Relaxed point defects in Ga3AlP4 (I-42m)

Each is one defect in a periodic cell, named by the atoms that it adds and removes. Nearby atoms may have rearranged, and its site needn't be the most stable one. Unless it was free, the lattice is the bulk crystal's, which may come from another functional.

Mn in place of one Ga atom (Al6Ga17MnP24, charge +4), relaxed in r2SCAN:
48
Lattice="2.7296 -8.1887 -5.459 2.7296 8.1887 -5.459 8.1887 -2.7296 5.459" pbc="T T T"
Ga 5.423 -2.735 -8.193
P 6.802 -4.095 -6.854
P 4.095 -1.373 -6.82
P 9.538 -1.381 -6.814
P 6.835 1.349 -6.797
P 4.103 4.057 -6.817
Al 5.441 -5.452 -5.452
Ga 8.157 -2.744 -5.471
Al 5.435 -0.002 -5.457
Ga 2.733 2.717 -5.466
Mn 2.729 8.157 -5.455
P 12.394 -1.504 -4.182
P 4.032 6.917 -4.182
P 6.83 -6.814 -4.118
P 4.085 -4.077 -4.098
P 9.531 -4.1 -4.096
P 6.827 -1.364 -4.084
P 4.074 1.369 -4.064
P 9.561 1.362 -4.07
P 6.825 4.087 -4.073
Ga 2.74 -0.033 -2.753
Ga 5.474 -8.155 -2.737
Ga 8.16 -5.459 -2.729
Ga 2.777 -5.447 -2.735
Ga 10.89 -2.769 -2.727
Ga 5.461 -2.721 -2.749
Ga 8.186 0.002 -2.734
Ga 5.46 2.727 -2.728
P 9.543 -6.829 -1.354
P 9.581 -1.359 -1.383
P 4.106 -1.347 -1.353
P 6.845 1.383 -1.375
P 6.825 -4.084 -1.346
P 1.224 1.24 -1.254
P 9.642 4.193 -1.236
Al 8.181 -8.19 -0.015
Ga 10.901 -5.459 -0.026
Ga 5.473 -5.443 -0.003
Al 2.746 -2.735 -0.03
Al 8.208 -2.714 -0.024
Ga 5.475 0.018 -0.016
Al 8.175 2.702 0.049
P 6.829 -1.368 1.348
P 9.553 -4.097 1.357
P 9.563 1.333 1.378
Ga 8.25 -5.475 2.711
Ga 5.451 -2.689 2.69
Ga 8.144 0.014 2.703

Mn in place of one Ga atom (Al6Ga17MnP24, charge +2, atomic moments summing to 2.3 μB), relaxed in r2SCAN:
48
Lattice="2.7296 -8.1887 -5.459 2.7296 8.1887 -5.459 8.1887 -2.7296 5.459" pbc="T T T"
Ga 5.469 -2.758 -8.185
Mn 5.473 2.735 -8.144
P 6.817 1.356 -6.861
P 4.083 4.083 -6.87
P 6.819 -4.1 -6.798
P 4.103 -1.4 -6.813
P 9.564 -1.367 -6.799
Al 5.459 -5.493 -5.457
Ga 8.19 -2.731 -5.458
Al 5.428 -0.008 -5.457
P 6.843 -6.821 -4.095
P 4.04 -4.135 -4.057
P 9.575 -4.073 -4.097
P 6.807 -1.376 -4.109
P 4.101 1.376 -4.094
P 9.53 1.353 -4.106
P 6.819 4.095 -4.088
P 4.094 6.802 -4.091
P 12.342 -1.326 -4.034
Ga 5.498 -8.215 -2.779
Ga 8.206 -5.447 -2.739
Ga 5.455 -2.721 -2.695
Ga 10.916 -2.736 -2.674
Ga 2.727 0.009 -2.741
Ga 8.161 0.001 -2.735
Ga 5.459 2.733 -2.719
P 9.56 -6.834 -1.383
P 6.829 -4.102 -1.369
P 4.085 -1.354 -1.369
P 9.541 -1.358 -1.371
P 1.361 1.367 -1.373
P 6.826 1.37 -1.363
P 9.566 4.107 -1.348
Al 8.197 -8.157 -0.002
Ga 10.874 -5.465 -0.018
Ga 5.452 -5.43 -0.01
Al 2.746 -2.738 -0.013
Al 8.18 -2.722 -0.005
Ga 0.048 -0.008 -0.007
Ga 5.47 0.002 -0.012
Ga 10.902 -0.032 0.001
Al 8.198 2.73 0
P 9.559 -4.09 1.355
P 6.816 -1.366 1.357
P 9.566 1.361 1.353
Ga 8.161 -5.435 2.673
Ga 5.466 -2.725 2.72
Ga 8.193 -0.008 2.709

Mn in place of one Ga atom (Al6Ga17MnP24, atomic moments summing to 3.7 μB), loosely relaxed in r2SCAN:
48
Lattice="2.7296 -8.1887 -5.459 2.7296 8.1887 -5.459 8.1887 -2.7296 5.459" pbc="T T T"
Ga 5.458 -2.726 -8.196
Mn 5.461 2.725 -8.186
P 6.821 -4.093 -6.834
P 4.097 -1.359 -6.834
P 9.546 -1.363 -6.829
P 6.807 1.375 -6.776
P 4.114 4.08 -6.782
Al 5.448 -5.442 -5.466
Ga 2.743 -2.722 -5.479
Ga 8.184 -2.732 -5.471
Al 5.453 -0.013 -5.441
Ga 2.73 2.717 -5.446
P 6.815 -6.815 -4.102
P 4.09 -4.08 -4.098
P 9.541 -4.101 -4.108
P 6.84 -1.37 -4.092
P 12.278 -1.384 -4.099
P 9.57 1.348 -4.093
P 4.093 1.359 -4.079
P 6.834 4.088 -4.086
P 4.083 6.833 -4.102
Ga 10.912 -2.735 -2.753
Ga 5.44 -8.169 -2.744
Ga 8.182 -5.458 -2.735
Ga 5.455 -2.726 -2.745
Ga 2.729 -0.002 -2.72
Ga 8.2 -0.007 -2.726
Ga 5.464 2.726 -2.727
P 9.554 -6.819 -1.37
P 6.823 -4.091 -1.367
P 4.097 -1.366 -1.359
P 9.562 -1.374 -1.362
P 1.357 1.367 -1.366
P 6.827 1.357 -1.366
P 9.556 4.075 -1.37
Al 8.202 -8.201 -0.01
Ga 5.478 -5.459 0.009
Al 2.743 -2.723 0.017
Al 8.189 -2.732 -0.002
Ga 5.452 0.005 -0.005
Al 8.186 2.722 0
P 9.565 -4.096 1.359
P 6.819 -1.362 1.356
P 9.55 1.362 1.364
Ga 8.218 -5.477 2.713
Ga 5.465 -2.732 2.719
Ga 8.184 -0.001 2.724
Ga 8.175 -2.734 5.439

Mn in place of one Ga atom (Al6Ga17MnP24, charge -2, atomic moments summing to 3.8 μB), loosely relaxed in r2SCAN:
48
Lattice="2.7296 -8.1887 -5.459 2.7296 8.1887 -5.459 8.1887 -2.7296 5.459" pbc="T T T"
Ga 5.455 -2.719 -8.195
Ga 8.161 0.016 -8.145
P 6.831 -4.094 -6.837
P 9.556 -1.373 -6.841
P 4.099 -1.35 -6.829
P 6.805 1.387 -6.819
P 4.136 4.065 -6.828
Al 5.458 -5.441 -5.455
Ga 2.756 -2.729 -5.456
Ga 8.198 -2.731 -5.463
Ga 13.61 -2.733 -5.456
Al 5.487 0.023 -5.469
Ga 8.181 2.688 -5.452
Ga 2.76 2.771 -5.462
Al 5.43 5.441 -5.459
Al 10.922 -0.028 -5.449
P 6.813 -6.831 -4.099
P 4.114 -4.08 -4.119
P 9.546 -4.102 -4.091
P 6.84 -1.36 -4.1
P 12.274 -1.374 -4.115
P 4.099 1.362 -4.097
P 9.583 1.36 -4.092
P 6.825 4.089 -4.102
P 4.089 6.833 -4.104
Mn 2.747 -5.461 -2.759
Ga 5.459 -2.735 -2.753
Ga 8.177 -5.464 -2.727
Ga 10.929 -2.71 -2.748
Ga 2.729 0.002 -2.731
Ga 8.213 -0.003 -2.731
Ga 5.464 2.729 -2.735
Ga 10.953 2.702 -2.678
Ga 8.177 5.446 -2.727
P 9.545 -6.824 -1.357
P 6.817 -4.1 -1.356
P 4.084 -1.375 -1.365
P 1.358 1.363 -1.363
P 6.822 1.352 -1.368
P 9.537 4.082 -1.381
P 9.563 -1.363 -1.347
Al 8.195 -2.739 0.004
Ga 5.439 -0.004 -0.002
Al 8.174 2.735 -0.002
P 9.555 -4.103 1.363
P 6.817 -1.371 1.36
P 9.532 1.37 1.362
Ga 8.176 0.004 2.736

Mn in place of one Ga atom (Al6Ga17MnP24, charge -4, atomic moments summing to 3.2 μB), loosely relaxed in r2SCAN:
48
Lattice="2.7296 -8.1887 -5.459 2.7296 8.1887 -5.459 8.1887 -2.7296 5.459" pbc="T T T"
Ga 5.511 -2.703 -8.203
Ga 8.207 -0.055 -8.175
Ga 5.431 2.731 -8.184
P 6.832 -4.117 -6.803
P 4.098 -1.375 -6.833
P 9.604 -1.394 -6.807
P 6.842 1.362 -6.849
P 4.053 4.123 -6.835
Al 5.451 -5.493 -5.465
Ga 2.739 -2.727 -5.457
Ga 8.218 -2.746 -5.456
Al 5.479 -0.001 -5.484
Ga 8.183 2.717 -5.455
Al 10.972 -0.052 -5.41
Al 5.393 5.49 -5.431
P 6.817 -6.831 -4.082
P 4.103 -4.102 -4.099
P 9.57 -4.091 -4.078
P 6.826 -1.371 -4.107
P 12.351 -1.391 -4.102
P 9.548 1.312 -4.127
P 4.122 1.371 -4.15
P 6.779 4.099 -4.146
P 4.082 6.871 -4.1
Ga 8.21 -5.474 -2.712
Ga 5.436 -2.711 -2.714
Ga 10.956 -2.665 -2.723
Ga 8.18 0.003 -2.703
Ga 2.728 0.064 -2.736
Ga 5.462 2.733 -2.726
Ga 10.871 2.733 -2.744
Ga 8.181 5.424 -2.748
P 9.557 -6.852 -1.355
P 6.821 -4.093 -1.372
P 4.054 -1.366 -1.362
P 6.79 1.349 -1.356
P 1.369 1.356 -1.351
P 9.496 4.05 -1.416
P 9.514 -1.376 -1.333
Mn 10.89 5.41 -0.065
Al 8.167 -2.728 0.04
Ga 5.443 -0.016 0.017
Ga 10.902 0.026 0.001
Al 8.19 2.757 -0.022
P 9.549 1.404 1.333
P 9.556 -4.099 1.361
P 6.815 -1.358 1.386
Ga 8.261 0.005 2.748

Mn in place of one Ga atom (Al6Ga17MnP24, charge -3, atomic moments summing to 3.5 μB), relaxed in r2SCAN:
48
Lattice="2.7296 -8.1887 -5.459 2.7296 8.1887 -5.459 8.1887 -2.7296 5.459" pbc="T T T"
Ga 5.504 -2.713 -8.178
Ga 8.208 -0.055 -8.163
Ga 5.418 2.729 -8.17
P 6.836 1.355 -6.856
P 6.83 -4.124 -6.803
P 4.097 -1.381 -6.826
P 9.598 -1.39 -6.793
P 4.07 4.124 -6.816
Al 5.442 -5.495 -5.479
Ga 8.207 -2.746 -5.454
Al 5.476 -0.002 -5.487
Ga 8.179 2.715 -5.471
Ga 2.733 -2.725 -5.449
Al 10.967 -0.03 -5.422
Al 5.422 5.493 -5.434
P 6.809 -6.831 -4.085
P 4.093 -4.116 -4.099
P 9.582 -4.095 -4.092
P 6.826 -1.364 -4.107
P 12.304 -1.375 -4.077
P 9.551 1.338 -4.129
P 4.116 1.363 -4.147
P 6.8 4.091 -4.139
P 4.105 6.835 -4.074
Ga 8.212 -5.471 -2.727
Ga 5.438 -2.721 -2.728
Ga 10.942 -2.686 -2.701
Ga 8.185 0.009 -2.713
Ga 2.728 0.053 -2.724
Ga 5.456 2.73 -2.733
Ga 10.877 2.735 -2.725
Ga 8.184 5.433 -2.736
P 9.564 -6.835 -1.36
P 6.815 -4.107 -1.389
P 4.071 -1.367 -1.37
P 1.356 1.361 -1.377
P 6.793 1.353 -1.363
P 9.518 4.081 -1.407
P 9.515 -1.37 -1.346
Al 8.166 -2.739 0.009
Ga 5.442 -0.013 0.01
Ga 10.902 0.017 -0.006
Al 8.197 2.748 -0.04
Mn 10.912 5.438 -0.014
P 9.557 1.405 1.337
P 9.545 -4.092 1.364
P 6.824 -1.367 1.365
Ga 8.24 0.009 2.736

Mn in place of one Ga atom (Al6Ga17MnP24, charge -1, atomic moments summing to 4.3 μB), relaxed in r2SCAN:
48
Lattice="2.7296 -8.1887 -5.459 2.7296 8.1887 -5.459 8.1887 -2.7296 5.459" pbc="T T T"
Ga 5.458 -2.719 -8.192
Ga 8.179 0.001 -8.171
Mn 5.463 2.728 -8.184
P 6.831 -4.095 -6.839
P 9.556 -1.374 -6.836
P 4.097 -1.349 -6.833
P 6.855 1.345 -6.796
P 4.074 4.113 -6.793
Al 5.459 -5.439 -5.459
Ga 2.755 -2.726 -5.464
Ga 8.19 -2.73 -5.468
Ga 13.62 -2.731 -5.463
Al 5.486 0.001 -5.461
Al 10.921 -0.023 -5.455
Ga 2.726 2.749 -5.454
Ga 8.203 2.704 -5.455
Al 5.437 5.459 -5.454
P 6.816 -6.832 -4.101
P 4.118 -4.072 -4.119
P 9.536 -4.109 -4.1
P 6.843 -1.366 -4.088
P 12.262 -1.387 -4.117
P 4.095 1.361 -4.103
P 9.576 1.361 -4.086
P 6.83 4.089 -4.108
P 4.088 6.838 -4.096
Ga 10.916 -2.728 -2.756
Ga 8.178 -5.469 -2.729
Ga 5.463 -2.733 -2.746
Ga 2.729 0 -2.732
Ga 8.21 -0.002 -2.728
Ga 5.464 2.729 -2.743
Ga 10.931 2.722 -2.708
Ga 8.184 5.452 -2.737
P 9.548 -6.823 -1.357
P 6.825 -4.096 -1.36
P 4.09 -1.373 -1.365
P 9.562 -1.371 -1.357
P 1.364 1.362 -1.361
P 6.826 1.36 -1.372
P 9.541 4.087 -1.376
Al 8.194 -2.733 0.002
Ga 5.451 -0.001 -0.009
Al 8.183 2.729 -0.001
P 9.556 -4.101 1.361
P 6.82 -1.364 1.358
P 9.537 1.367 1.375
Ga 8.18 0 2.739

Mn in place of one Ga atom (Al6Ga17MnP24, charge +1, atomic moments summing to 3 μB), relaxed in r2SCAN:
48
Lattice="2.7296 -8.1887 -5.459 2.7296 8.1887 -5.459 8.1887 -2.7296 5.459" pbc="T T T"
Ga 5.458 -2.755 -8.181
P 6.825 1.37 -6.853
P 4.106 4.108 -6.855
P 6.82 -4.11 -6.808
P 4.081 -1.39 -6.824
P 9.552 -1.374 -6.813
Ga 8.182 -2.736 -5.461
Al 5.435 0.001 -5.481
Ga 2.729 8.176 -5.455
Al 5.45 -5.463 -5.427
Al 10.927 -0.016 -5.445
P 6.829 -6.827 -4.084
P 9.53 -4.127 -4.107
P 6.842 -1.334 -4.114
P 4.089 1.371 -4.109
P 9.557 1.367 -4.114
P 6.823 4.088 -4.098
P 4.078 6.803 -4.096
P 4.11 -4.063 -4.019
P 12.266 -1.408 -4.041
Ga 5.468 -8.215 -2.766
Mn 2.725 -5.465 -2.754
Ga 8.191 -5.473 -2.713
Ga 10.871 -2.775 -2.733
Ga 5.495 -2.681 -2.723
Ga 2.736 0.017 -2.718
Ga 8.192 0.021 -2.739
Ga 5.455 2.724 -2.735
P 6.835 -4.086 -1.363
P 9.548 -1.364 -1.381
P 4.105 -1.348 -1.361
P 6.821 1.366 -1.367
P 9.556 4.096 -1.368
P 9.563 -6.842 -1.348
P 1.36 1.366 -1.34
Ga 10.903 -5.468 0.015
Ga 5.458 -5.445 -0.023
Al 2.748 -2.727 -0.012
Al 8.192 -2.714 0.001
Ga 5.468 0.007 0.004
Ga 10.919 -0.011 -0.028
Al 8.194 2.72 -0.008
P 9.567 -4.075 1.364
P 6.829 -1.356 1.37
P 9.565 1.355 1.351
Ga 8.186 -5.441 2.685
Ga 5.459 -2.727 2.712
Ga 8.205 -0.004 2.735
